Relaxed surfaces of Te4La4InRb (P2/m)

Miller indices refer to the conventional cell with roughly a = 8.1 Å, b = 4.5 Å, c = 20.1 Å, beta = 96.8°. A slab's termination, or an adsorbate's site, needn't be the most stable one. Unless it was free, the lattice is the bulk crystal's, which may come from another functional.

A (001) slab with Rb2 beyond the crystal's formula (In2La8Rb4Te8), relaxed in r2SCAN+rVV10:
22
Lattice="4.5506 0 0 0 8.085 0 0 0 35.8778" pbc="T T F"
Rb 2.275 1.223 8.139
Rb 0 5.229 8.151
Te 0 2.559 10.443
Te 2.275 6.65 10.393
La 2.275 3.986 12.286
La 0 7.942 12.287
Te 2.275 1.292 14.178
In 0 5.333 14.178
La 0 2.718 16.045
La 2.275 6.684 16.047
Te 0 0 17.939
Te 2.275 4.043 17.939
La 2.275 1.401 19.831
La 0 5.367 19.833
In 0 2.752 21.7
Te 2.275 6.793 21.7
La 0 0.143 23.591
La 2.275 4.099 23.592
Te 0 5.526 25.435
Te 2.275 1.436 25.484
Rb 0 2.856 27.727
Rb 2.275 6.862 27.739

A (001) slab with Rb2 beyond the crystal's formula (In4La16Rb6Te16), relaxed in r2SCAN+rVV10:
42
Lattice="8.085 0 0 0 9.1013 0 0 0 35.8778" pbc="T T F"
Rb 1.23 2.195 8.196
Rb 5.236 4.551 8.191
Rb 1.23 6.907 8.196
Te 6.633 2.25 10.377
Te 2.547 4.551 10.415
Te 6.633 6.851 10.377
Te 2.59 0 10.466
La 7.947 0 12.236
La 3.995 2.27 12.25
La 7.92 4.551 12.232
La 3.995 6.831 12.25
In 5.338 0 14.177
Te 1.291 2.28 14.159
In 5.33 4.551 14.177
Te 1.291 6.821 14.159
La 2.727 0 16.029
La 6.685 2.277 16.035
La 2.722 4.551 16.032
La 6.685 6.824 16.035
Te 0.002 0 17.935
Te 4.043 2.275 17.939
Te 8.083 4.551 17.943
Te 4.043 6.826 17.939
La 5.363 0 19.845
La 1.4 2.273 19.843
La 5.358 4.551 19.849
La 1.4 6.828 19.843
In 2.755 0 21.701
Te 6.794 2.271 21.719
In 2.747 4.551 21.701
Te 6.794 6.831 21.719
La 0.165 0 23.646
La 4.09 2.28 23.628
La 0.138 4.551 23.642
La 4.09 6.821 23.628
Te 5.495 4.551 25.411
Te 5.538 0 25.463
Te 1.452 2.3 25.501
Te 1.452 6.801 25.501
Rb 2.849 0 27.686
Rb 6.855 2.356 27.682
Rb 6.855 6.745 27.682
